Relaxed structures: I-4 Cu2ZnGeTe4(100) on P-4m2 AlInP2(100) [zincblende (110)]

2 cells of Cu2ZnGeTe4(100) on 6 of AlInP2(100), with [001] along [001]; the film is strained by +0.1% and −4.6% in the plane and +2.9% along its normal. The learned potential PET-MAD placed the film on the substrate, for up to three pairs of terminations. DFT then relaxed up to 6 Å on each side of the interface, with the rest of the substrate held and the rest of the film rigid, and the same atoms of each slab alone.

The interface (30 Al, 32 Cu, 16 Ge, 30 In, 60 P, 64 Te and 16 Zn atoms), relaxed in r2SCAN+rVV10:
248
Lattice="0 11.3759 0 -11.9988 0 0 0 0 57.6" pbc="T T F"
P -10.004 3.938 6.711
P -6.004 3.938 6.711
P -2.005 3.938 6.711
P -10.004 9.625 6.711
P -6.004 9.625 6.711
P -2.005 9.625 6.711
In -8.005 5.266 7.293
In -4.005 5.266 7.293
In -0.006 5.266 7.293
In -8.005 10.954 7.293
In -4.005 10.954 7.293
In -0.006 10.954 7.293
P -8 1.528 8.848
P -4 1.528 8.848
P 0 1.528 8.848
Al -9.998 2.82 8.799
Al -5.999 2.82 8.799
Al -1.999 2.82 8.799
P -8 7.216 8.848
P -4 7.216 8.848
P 0 7.216 8.848
Al -9.998 8.508 8.799
Al -5.999 8.508 8.799
Al -1.999 8.508 8.799
P -9.998 4.105 10.841
P -5.998 4.105 10.841
P -1.999 4.105 10.841
P -9.998 9.793 10.841
P -5.998 9.793 10.841
P -1.999 9.793 10.841
In -11.997 5.67 10.889
In -7.997 5.67 10.889
In -3.997 5.67 10.889
In -11.997 11.358 10.889
In -7.997 11.358 10.889
In -3.997 11.358 10.889
P -7.999 1.55 12.857
P -4 1.55 12.857
P 0 1.55 12.857
Al -9.999 2.844 12.857
Al -5.999 2.844 12.857
Al -2 2.844 12.857
P -7.999 7.238 12.857
P -4 7.238 12.857
P 0 7.238 12.857
Al -9.999 8.532 12.857
Al -5.999 8.532 12.857
Al -2 8.532 12.857
In -7.999 0 14.857
In -4 0 14.857
In 0 0 14.857
P -9.999 4.138 14.857
P -5.999 4.138 14.857
P -2 4.138 14.857
In -7.999 5.688 14.857
In -4 5.688 14.857
In 0 5.688 14.857
P -9.999 9.826 14.857
P -5.999 9.826 14.857
P -2 9.826 14.857
P -7.999 1.55 16.857
P -4 1.55 16.857
P 0 1.55 16.857
Al -9.999 2.844 16.857
Al -5.999 2.844 16.857
Al -2 2.844 16.857
P -7.999 7.238 16.857
P -4 7.238 16.857
P 0 7.238 16.857
Al -9.999 8.532 16.857
Al -5.999 8.532 16.857
Al -2 8.532 16.857
In -7.999 0 18.856
In -4 0 18.856
In 0 0 18.856
P -9.999 4.138 18.856
P -5.999 4.138 18.856
P -2 4.138 18.856
In -7.999 5.688 18.856
In -4 5.688 18.856
In 0 5.688 18.856
P -9.999 9.826 18.856
P -5.999 9.826 18.856
P -2 9.826 18.856
P -3.948 1.595 20.808
P -8.015 1.657 20.774
Al -5.949 2.85 20.822
Al -6.002 8.439 20.8
Al -10.012 8.459 20.818
Al -1.98 8.456 20.815
P -0.013 1.542 20.922
Al -10.051 2.895 20.917
Al -1.958 2.916 20.863
P -11.982 7.149 20.933
P -8.004 7.138 20.929
P -3.997 7.16 20.953
In -8.059 11.317 22.565
P -10.071 9.839 22.735
P -6.022 9.876 22.655
In -3.977 11.326 22.692
P -1.94 4.258 22.839
P -2 9.791 22.754
P -5.898 3.995 22.885
In -0.043 0.026 22.986
In -7.951 5.518 22.966
P -10.017 4.054 23.056
In -11.923 5.842 23.175
In -4.026 5.752 23.152
Al -1.848 2.808 24.686
Al -9.898 8.631 24.739
Al -6.337 8.706 24.651
P -7.962 1.141 24.77
P -3.778 1.36 24.802
Al -5.99 2.509 24.769
P -8.085 7.186 24.834
Al -2.116 8.653 24.813
Al -9.905 2.574 24.977
P -11.956 1.432 25.155
P -4.274 7.534 25.177
P -0.015 7.479 25.24
Te -8.001 10.423 26.189
Te -2.857 10.841 26.325
Te -6.742 4.294 26.483
Te -2.32 4.585 26.526
Cu -7.022 6.882 26.775
Cu -4.588 6.056 26.872
Cu -0.205 6.261 27.136
Zn -0.501 0.508 27.299
Ge -9.119 3.338 27.32
Cu -3.759 8.363 27.4
Ge -3.625 2.955 28.136
Zn -5.488 1.331 28.282
Te -10.751 4.857 28.759
Te -10.808 10.386 28.766
Te -1.694 7.585 28.852
Te -7.885 7.767 28.963
Te -4.743 10.263 29.023
Te -7.899 1.803 29.113
Te -1.596 1.839 29.292
Te -4.833 4.976 29.3
Cu -9.432 0.308 30.503
Cu -3.297 0.397 30.525
Cu -6.359 3.268 30.542
Cu -0.092 3.462 30.53
Zn -9.271 6.149 30.505
Ge -0.244 9.077 30.507
Zn -3.109 6.294 30.612
Ge -6.308 8.967 30.617
Te -10.758 1.885 32.04
Te -4.758 1.885 32.04
Te -7.696 4.772 32.106
Te -1.696 4.772 32.106
Te -7.818 10.464 32.08
Te -1.818 10.464 32.08
Te -10.748 7.576 32.152
Te -4.749 7.576 32.152
Zn -6.257 0.477 33.635
Zn -0.258 0.477 33.635
Ge -9.256 3.326 33.637
Ge -3.256 3.326 33.637
Cu -6.257 6.184 33.631
Cu -0.257 6.184 33.631
Cu -9.251 9.024 33.638
Cu -3.252 9.024 33.638
Te -7.758 7.573 35.124
Te -1.758 7.573 35.124
Te -7.748 1.888 35.236
Te -1.749 1.888 35.236
Te -10.818 4.776 35.164
Te -4.818 4.776 35.164
Te -10.695 10.46 35.19
Te -4.696 10.46 35.19
Cu -9.257 0.496 36.715
Cu -3.257 0.496 36.715
Cu -6.251 3.336 36.721
Cu -0.252 3.336 36.721
Zn -9.257 6.165 36.719
Zn -3.258 6.165 36.719
Ge -6.256 9.014 36.721
Ge -0.257 9.014 36.721
Te -10.758 1.885 38.208
Te -4.758 1.885 38.208
Te -7.818 10.464 38.248
Te -1.818 10.464 38.248
Te -7.696 4.772 38.274
Te -1.696 4.772 38.274
Te -10.748 7.576 38.32
Te -4.749 7.576 38.32
Zn -6.257 0.477 39.803
Zn -0.258 0.477 39.803
Ge -9.256 3.326 39.804
Ge -3.256 3.326 39.804
Cu -6.257 6.184 39.798
Cu -0.257 6.184 39.798
Cu -9.251 9.024 39.805
Cu -3.252 9.024 39.805
Te -10.818 4.776 41.331
Te -4.818 4.776 41.331
Te -7.758 7.573 41.291
Te -1.758 7.573 41.291
Te -7.748 1.888 41.403
Te -1.749 1.888 41.403
Te -10.695 10.46 41.358
Te -4.696 10.46 41.358
Cu -9.257 0.496 42.882
Cu -3.257 0.496 42.882
Cu -6.251 3.336 42.889
Cu -0.252 3.336 42.889
Zn -9.257 6.165 42.886
Zn -3.258 6.165 42.886
Ge -6.256 9.014 42.888
Ge -0.257 9.014 42.888
Te -10.758 1.885 44.375
Te -4.758 1.885 44.375
Te -7.696 4.772 44.441
Te -1.696 4.772 44.441
Te -7.818 10.464 44.415
Te -1.818 10.464 44.415
Te -10.748 7.576 44.487
Te -4.749 7.576 44.487
Ge -9.246 3.316 45.921
Ge -3.247 3.316 45.921
Zn -6.263 0.489 46.005
Zn -0.263 0.489 46.005
Cu -6.201 6.095 46.019
Cu -0.202 6.095 46.019
Cu -9.241 9.012 45.982
Cu -3.241 9.012 45.982
Te -10.489 4.94 47.534
Te -4.49 4.94 47.534
Te -7.615 7.681 47.459
Te -1.616 7.681 47.459
Te -10.736 10.401 47.536
Te -4.736 10.401 47.536
Te -7.963 1.753 47.586
Te -1.964 1.753 47.586
Cu -6.327 3.464 47.923
Cu -0.328 3.464 47.923
Zn -9.425 6.925 49.008
Zn -3.425 6.925 49.008
Cu -8.99 11.278 49.043
Cu -2.99 11.278 49.043
Ge -6.272 9.113 49.266
Ge -0.273 9.113 49.266
Te -11.023 7.474 50.812
Te -5.024 7.474 50.812
Te -7.496 10.643 50.85
Te -1.497 10.643 50.85

The strained slab of I-4 Cu2ZnGeTe4(100) alone (32 Cu, 16 Ge, 64 Te and 16 Zn atoms), relaxed in r2SCAN+rVV10:
128
Lattice="0 11.3759 0 -11.9988 0 0 0 0 38.4" pbc="T T F"
Te -7.949 4.89 6.645
Te -1.931 4.882 6.642
Te -10.408 1.705 6.674
Te -4.394 1.701 6.674
Ge -3.151 3.342 8.218
Ge -9.175 3.352 8.219
Cu -6.432 5.514 8.434
Cu -0.443 5.549 8.443
Zn -0.01 1.124 8.467
Zn -6.018 1.163 8.459
Cu -9.128 9.04 9.495
Cu -3.095 9.128 9.547
Te -10.718 4.643 9.935
Te -4.699 4.635 9.93
Te -7.468 7.366 9.855
Te -1.481 7.398 9.858
Te -10.921 10.538 9.941
Te -4.962 10.549 9.932
Te -7.825 1.919 10.013
Te -1.818 1.897 10.015
Cu -9.236 0.343 11.45
Cu -3.25 0.322 11.439
Zn -9.176 6.109 11.447
Zn -3.174 6.114 11.448
Cu -0.206 3.246 11.479
Cu -6.198 3.253 11.478
Ge -6.208 8.921 11.553
Ge -0.199 8.927 11.555
Te -10.687 1.813 12.979
Te -4.688 1.813 12.979
Te -7.625 4.7 13.045
Te -1.626 4.7 13.045
Te -7.748 10.392 13.019
Te -1.748 10.392 13.019
Te -10.678 7.504 13.091
Te -4.678 7.504 13.091
Zn -6.187 0.405 14.574
Zn -0.188 0.405 14.574
Ge -9.185 3.254 14.576
Ge -3.186 3.254 14.576
Cu -6.187 6.112 14.57
Cu -0.187 6.112 14.57
Cu -9.181 8.952 14.576
Cu -3.181 8.952 14.576
Te -10.747 4.704 16.102
Te -4.748 4.704 16.102
Te -7.688 7.501 16.063
Te -1.688 7.501 16.063
Te -10.625 10.388 16.129
Te -4.626 10.388 16.129
Te -7.678 1.816 16.175
Te -1.679 1.816 16.175
Cu -9.186 0.424 17.653
Cu -3.187 0.424 17.653
Cu -6.181 3.264 17.66
Cu -0.182 3.264 17.66
Zn -9.187 6.093 17.658
Zn -3.187 6.093 17.658
Ge -6.186 8.942 17.659
Ge -0.186 8.942 17.659
Te -10.687 1.813 19.146
Te -4.688 1.813 19.146
Te -7.625 4.7 19.213
Te -1.626 4.7 19.213
Te -7.748 10.392 19.186
Te -1.748 10.392 19.186
Te -10.678 7.504 19.258
Te -4.678 7.504 19.258
Zn -6.187 0.405 20.741
Zn -0.188 0.405 20.741
Ge -9.185 3.254 20.743
Ge -3.186 3.254 20.743
Cu -6.187 6.112 20.737
Cu -0.187 6.112 20.737
Cu -9.181 8.952 20.744
Cu -3.181 8.952 20.744
Te -7.688 7.501 22.23
Te -1.688 7.501 22.23
Te -7.678 1.816 22.342
Te -1.679 1.816 22.342
Te -10.747 4.704 22.27
Te -4.748 4.704 22.27
Te -10.625 10.388 22.296
Te -4.626 10.388 22.296
Cu -9.186 0.424 23.821
Cu -3.187 0.424 23.821
Cu -6.181 3.264 23.827
Cu -0.182 3.264 23.827
Zn -9.187 6.093 23.825
Zn -3.187 6.093 23.825
Ge -6.186 8.942 23.827
Ge -0.186 8.942 23.827
Te -10.687 1.813 25.314
Te -4.688 1.813 25.314
Te -7.625 4.7 25.38
Te -1.626 4.7 25.38
Te -10.678 7.504 25.426
Te -4.678 7.504 25.426
Te -7.748 10.392 25.354
Te -1.748 10.392 25.354
Zn -6.192 0.417 26.944
Zn -0.193 0.417 26.944
Ge -9.176 3.244 26.86
Ge -3.176 3.244 26.86
Cu -9.171 8.94 26.92
Cu -3.171 8.94 26.92
Cu -6.131 6.023 26.958
Cu -0.131 6.023 26.958
Te -7.545 7.609 28.398
Te -1.546 7.609 28.398
Te -7.893 1.681 28.525
Te -1.893 1.681 28.525
Te -10.419 4.868 28.473
Te -4.42 4.868 28.473
Te -10.665 10.329 28.475
Te -4.666 10.329 28.475
Cu -6.257 3.392 28.862
Cu -0.258 3.392 28.862
Zn -9.355 6.853 29.947
Zn -3.355 6.853 29.947
Cu -8.92 11.206 29.982
Cu -2.92 11.206 29.982
Ge -6.202 9.041 30.204
Ge -0.203 9.041 30.204
Te -10.953 7.402 31.75
Te -4.954 7.402 31.75
Te -7.426 10.571 31.789
Te -1.426 10.571 31.789

The interface (30 Al, 32 Cu, 16 Ge, 30 In, 60 P, 64 Te and 16 Zn atoms), relaxed in r2SCAN+rVV10:
248
Lattice="0 11.3759 0 -11.9988 0 0 0 0 57.6" pbc="T T F"
P -10.004 3.938 6.567
P -6.004 3.938 6.567
P -2.005 3.938 6.567
P -10.004 9.625 6.567
P -6.004 9.625 6.567
P -2.005 9.625 6.567
In -8.005 5.266 7.149
In -4.005 5.266 7.149
In -0.006 5.266 7.149
In -8.005 10.954 7.149
In -4.005 10.954 7.149
In -0.006 10.954 7.149
P -8 1.528 8.705
P -4 1.528 8.705
P 0 1.528 8.705
Al -9.998 2.82 8.656
Al -5.999 2.82 8.656
Al -1.999 2.82 8.656
P -8 7.216 8.705
P -4 7.216 8.705
P 0 7.216 8.705
Al -9.998 8.508 8.656
Al -5.999 8.508 8.656
Al -1.999 8.508 8.656
P -9.998 4.105 10.698
P -5.998 4.105 10.698
P -1.999 4.105 10.698
In -11.997 5.67 10.745
In -7.997 5.67 10.745
In -3.997 5.67 10.745
P -9.998 9.793 10.698
P -5.998 9.793 10.698
P -1.999 9.793 10.698
In -11.997 11.358 10.745
In -7.997 11.358 10.745
In -3.997 11.358 10.745
P -7.999 1.55 12.713
P -4 1.55 12.713
P 0 1.55 12.713
Al -9.999 2.844 12.713
Al -5.999 2.844 12.713
Al -2 2.844 12.713
P -7.999 7.238 12.713
P -4 7.238 12.713
P 0 7.238 12.713
Al -9.999 8.532 12.713
Al -5.999 8.532 12.713
Al -2 8.532 12.713
In -7.999 0 14.713
In -4 0 14.713
In 0 0 14.713
P -9.999 4.138 14.713
P -5.999 4.138 14.713
P -2 4.138 14.713
In -7.999 5.688 14.713
In -4 5.688 14.713
In 0 5.688 14.713
P -9.999 9.826 14.713
P -5.999 9.826 14.713
P -2 9.826 14.713
P -7.999 1.55 16.713
P -4 1.55 16.713
P 0 1.55 16.713
Al -9.999 2.844 16.713
Al -5.999 2.844 16.713
Al -2 2.844 16.713
P -7.999 7.238 16.713
P -4 7.238 16.713
P 0 7.238 16.713
Al -9.999 8.532 16.713
Al -5.999 8.532 16.713
Al -2 8.532 16.713
In -7.999 0 18.713
In -4 0 18.713
In 0 0 18.713
P -9.999 4.138 18.713
P -5.999 4.138 18.713
P -2 4.138 18.713
In -7.999 5.688 18.713
In -4 5.688 18.713
In 0 5.688 18.713
P -9.999 9.826 18.713
P -5.999 9.826 18.713
P -2 9.826 18.713
P -11.982 1.598 20.68
P -4.016 1.585 20.689
Al -9.962 2.884 20.721
Al -6.028 2.879 20.721
Al -2 2.861 20.691
Al -9.986 8.459 20.652
Al -5.996 8.49 20.688
Al -1.99 8.484 20.677
P -7.997 1.525 20.777
P -11.993 7.179 20.76
P -7.983 7.181 20.77
P -3.99 7.186 20.77
P -9.996 9.769 22.585
P -2.002 9.853 22.625
In -11.948 11.319 22.566
In -4.008 11.368 22.641
P -1.932 4.124 22.686
P -9.965 4.218 22.739
P -6.013 4.196 22.715
P -6 9.827 22.671
In -8.044 11.336 22.828
In -3.956 5.677 22.869
In -0.004 5.778 22.929
In -7.985 5.83 22.973
Al -9.809 2.467 24.263
Al -1.968 8.329 24.397
Al -1.842 2.661 24.537
Al -6.013 8.319 24.457
P -3.964 1.556 24.621
Al -6.077 2.721 24.558
Al -10.235 8.665 24.649
P -11.795 1.306 24.705
P -3.975 7.235 24.948
P -7.944 1.333 24.991
P -0.053 7.201 25.032
P -8.117 7.473 25.025
Te -10.853 10.802 26.275
Te -3.641 11.269 26.476
Cu -3.416 5.893 26.617
Te -6.737 3.994 26.711
Te -1.691 3.988 26.72
Cu -7.708 6.449 26.919
Ge -11.287 5.219 27.642
Zn -8.386 2.146 27.71
Zn -2.717 1.886 28.051
Ge -4.932 5.235 28.273
Cu -5.221 10.702 28.336
Cu -11.621 10.273 28.564
Te -7.114 0.523 29.332
Te -10.131 3.336 29.259
Te -1.129 6.349 29.257
Te -9.835 8.766 29.327
Te -3.834 8.888 29.329
Te -7.101 6.296 29.406
Te -1.041 0.598 29.6
Te -4.063 3.27 29.757
Cu -8.611 4.747 30.86
Cu -2.434 4.871 30.918
Zn -11.616 7.597 30.915
Zn -5.541 7.734 30.938
Cu -5.709 1.834 30.968
Cu -11.475 2.04 30.975
Ge -8.605 10.422 30.953
Ge -2.593 10.441 31.015
Te -7.071 3.346 32.438
Te -1.071 3.346 32.438
Te -10.13 0.549 32.477
Te -4.131 0.549 32.477
Te -10.008 6.233 32.504
Te -4.009 6.233 32.504
Te -7.061 9.037 32.55
Te -1.062 9.037 32.55
Zn -8.57 1.938 34.033
Zn -2.57 1.938 34.033
Ge -11.568 4.787 34.034
Ge -5.569 4.787 34.034
Cu -8.569 7.645 34.028
Cu -2.57 7.645 34.028
Cu -11.563 10.485 34.035
Cu -5.564 10.485 34.035
Te -10.07 9.034 35.521
Te -4.071 9.034 35.521
Te -7.008 0.545 35.587
Te -1.009 0.545 35.587
Te -10.061 3.349 35.633
Te -4.061 3.349 35.633
Te -7.13 6.237 35.561
Te -1.131 6.237 35.561
Cu -11.569 1.958 37.112
Cu -5.57 1.958 37.112
Cu -8.564 4.797 37.119
Cu -2.564 4.797 37.119
Zn -11.569 7.626 37.116
Zn -5.57 7.626 37.116
Ge -8.569 10.475 37.118
Ge -2.569 10.475 37.118
Te -10.13 0.549 38.645
Te -4.131 0.549 38.645
Te -7.071 3.346 38.605
Te -1.071 3.346 38.605
Te -10.008 6.233 38.671
Te -4.009 6.233 38.671
Te -7.061 9.037 38.717
Te -1.062 9.037 38.717
Zn -8.57 1.938 40.2
Zn -2.57 1.938 40.2
Ge -11.568 4.787 40.202
Ge -5.569 4.787 40.202
Cu -8.569 7.645 40.196
Cu -2.57 7.645 40.196
Cu -11.563 10.485 40.202
Cu -5.564 10.485 40.202
Te -7.13 6.237 41.729
Te -1.131 6.237 41.729
Te -10.07 9.034 41.689
Te -4.071 9.034 41.689
Te -7.008 0.545 41.755
Te -1.009 0.545 41.755
Te -10.061 3.349 41.801
Te -4.061 3.349 41.801
Cu -11.569 1.958 43.279
Cu -5.57 1.958 43.279
Cu -8.564 4.797 43.286
Cu -2.564 4.797 43.286
Zn -11.569 7.626 43.284
Zn -5.57 7.626 43.284
Ge -8.569 10.475 43.286
Ge -2.569 10.475 43.286
Te -10.13 0.549 44.812
Te -4.131 0.549 44.812
Te -7.071 3.346 44.773
Te -1.071 3.346 44.773
Te -10.008 6.233 44.839
Te -4.009 6.233 44.839
Te -7.061 9.037 44.885
Te -1.062 9.037 44.885
Cu -11.665 10.561 46.318
Cu -5.665 10.561 46.318
Zn -8.518 1.951 46.405
Zn -2.519 1.951 46.405
Ge -11.563 4.752 46.377
Ge -5.563 4.752 46.377
Cu -8.5 7.567 46.39
Cu -2.5 7.567 46.39
Te -10.136 9.053 47.64
Te -4.136 9.053 47.64
Te -7.062 0.487 48.02
Te -1.062 0.487 48.02
Te -10.05 3.351 48.047
Te -4.05 3.351 48.047
Te -7.028 6.219 47.963
Te -1.028 6.219 47.963
Cu -10.814 1.1 49.023
Cu -4.815 1.1 49.023
Cu -9.123 5.433 49.143
Cu -3.123 5.433 49.143
Ge -9.142 10.81 49.303
Ge -3.143 10.81 49.303
Zn -11.614 7.889 49.428
Zn -5.614 7.889 49.428
Te -7.75 9.001 50.855
Te -1.75 9.001 50.855
Te -9.668 6.939 51.053
Te -3.669 6.939 51.053

The strained slab of I-4 Cu2ZnGeTe4(100) alone (32 Cu, 16 Ge, 64 Te and 16 Zn atoms), relaxed in r2SCAN+rVV10:
128
Lattice="0 11.3759 0 -11.9988 0 0 0 0 38.4" pbc="T T F"
Te -10.655 1 6.864
Te -4.652 1 6.865
Te -6.599 3.078 7.115
Te -0.6 3.08 7.119
Ge -11.03 5.155 8.27
Ge -5.03 5.157 8.267
Zn -8.736 1.911 8.426
Zn -2.736 1.915 8.427
Cu -5.089 10.949 8.839
Cu -11.089 10.951 8.84
Te -7.12 6.331 9.658
Te -1.121 6.333 9.66
Cu -6.567 3.763 9.766
Cu -0.562 3.772 9.784
Te -9.924 8.963 9.811
Te -3.925 8.961 9.812
Te -7.127 0.496 9.967
Te -1.13 0.496 9.968
Te -9.938 3.462 10.122
Te -3.94 3.465 10.121
Cu -11.58 1.954 11.386
Cu -5.581 1.957 11.385
Cu -8.329 4.914 11.444
Cu -2.332 4.916 11.446
Zn -11.584 7.607 11.375
Zn -5.585 7.605 11.375
Ge -8.598 10.392 11.51
Ge -2.599 10.391 11.51
Te -7.038 3.348 12.941
Te -1.039 3.348 12.941
Te -10.098 0.551 12.981
Te -4.099 0.551 12.981
Te -9.976 6.235 13.007
Te -3.977 6.235 13.007
Te -7.029 9.04 13.053
Te -1.03 9.04 13.053
Zn -8.538 1.94 14.536
Zn -2.538 1.94 14.536
Ge -11.536 4.789 14.538
Ge -5.537 4.789 14.538
Cu -8.537 7.648 14.532
Cu -2.538 7.648 14.532
Cu -11.531 10.487 14.538
Cu -5.532 10.487 14.538
Te -10.038 9.036 16.024
Te -4.039 9.036 16.024
Te -6.976 0.548 16.091
Te -0.977 0.548 16.091
Te -10.029 3.352 16.137
Te -4.029 3.352 16.137
Te -7.098 6.24 16.064
Te -1.099 6.24 16.064
Cu -11.537 1.96 17.615
Cu -5.537 1.96 17.615
Cu -8.532 4.799 17.622
Cu -2.532 4.799 17.622
Zn -11.537 7.628 17.62
Zn -5.538 7.628 17.62
Ge -8.536 10.477 17.621
Ge -2.537 10.477 17.621
Te -10.098 0.551 19.148
Te -4.099 0.551 19.148
Te -7.038 3.348 19.108
Te -1.039 3.348 19.108
Te -9.976 6.235 19.174
Te -3.977 6.235 19.174
Te -7.029 9.04 19.22
Te -1.03 9.04 19.22
Zn -8.538 1.94 20.703
Zn -2.538 1.94 20.703
Ge -11.536 4.789 20.705
Ge -5.537 4.789 20.705
Cu -8.537 7.648 20.699
Cu -2.538 7.648 20.699
Cu -11.531 10.487 20.706
Cu -5.532 10.487 20.706
Te -7.098 6.24 22.232
Te -1.099 6.24 22.232
Te -10.038 9.036 22.192
Te -4.039 9.036 22.192
Te -6.976 0.548 22.258
Te -0.977 0.548 22.258
Te -10.029 3.352 22.304
Te -4.029 3.352 22.304
Cu -11.537 1.96 23.783
Cu -5.537 1.96 23.783
Cu -8.532 4.799 23.789
Cu -2.532 4.799 23.789
Zn -11.537 7.628 23.787
Zn -5.538 7.628 23.787
Ge -8.536 10.477 23.789
Ge -2.537 10.477 23.789
Te -10.098 0.551 25.316
Te -4.099 0.551 25.316
Te -7.038 3.348 25.276
Te -1.039 3.348 25.276
Te -9.976 6.235 25.342
Te -3.977 6.235 25.342
Te -7.029 9.04 25.388
Te -1.03 9.04 25.388
Cu -11.633 10.563 26.821
Cu -5.633 10.563 26.821
Zn -8.486 1.954 26.908
Zn -2.486 1.954 26.908
Ge -11.53 4.755 26.88
Ge -5.531 4.755 26.88
Cu -8.467 7.57 26.893
Cu -2.468 7.57 26.893
Te -10.104 9.055 28.143
Te -4.104 9.055 28.143
Te -7.029 0.49 28.523
Te -1.03 0.49 28.523
Te -6.995 6.221 28.466
Te -0.996 6.221 28.466
Te -10.018 3.353 28.55
Te -4.018 3.353 28.55
Cu -10.782 1.102 29.526
Cu -4.783 1.102 29.526
Cu -9.091 5.436 29.646
Cu -3.091 5.436 29.646
Ge -9.11 10.812 29.806
Ge -3.111 10.812 29.806
Zn -11.582 7.892 29.932
Zn -5.582 7.892 29.932
Te -7.718 9.003 31.358
Te -1.718 9.003 31.358
Te -9.636 6.942 31.556
Te -3.637 6.942 31.556
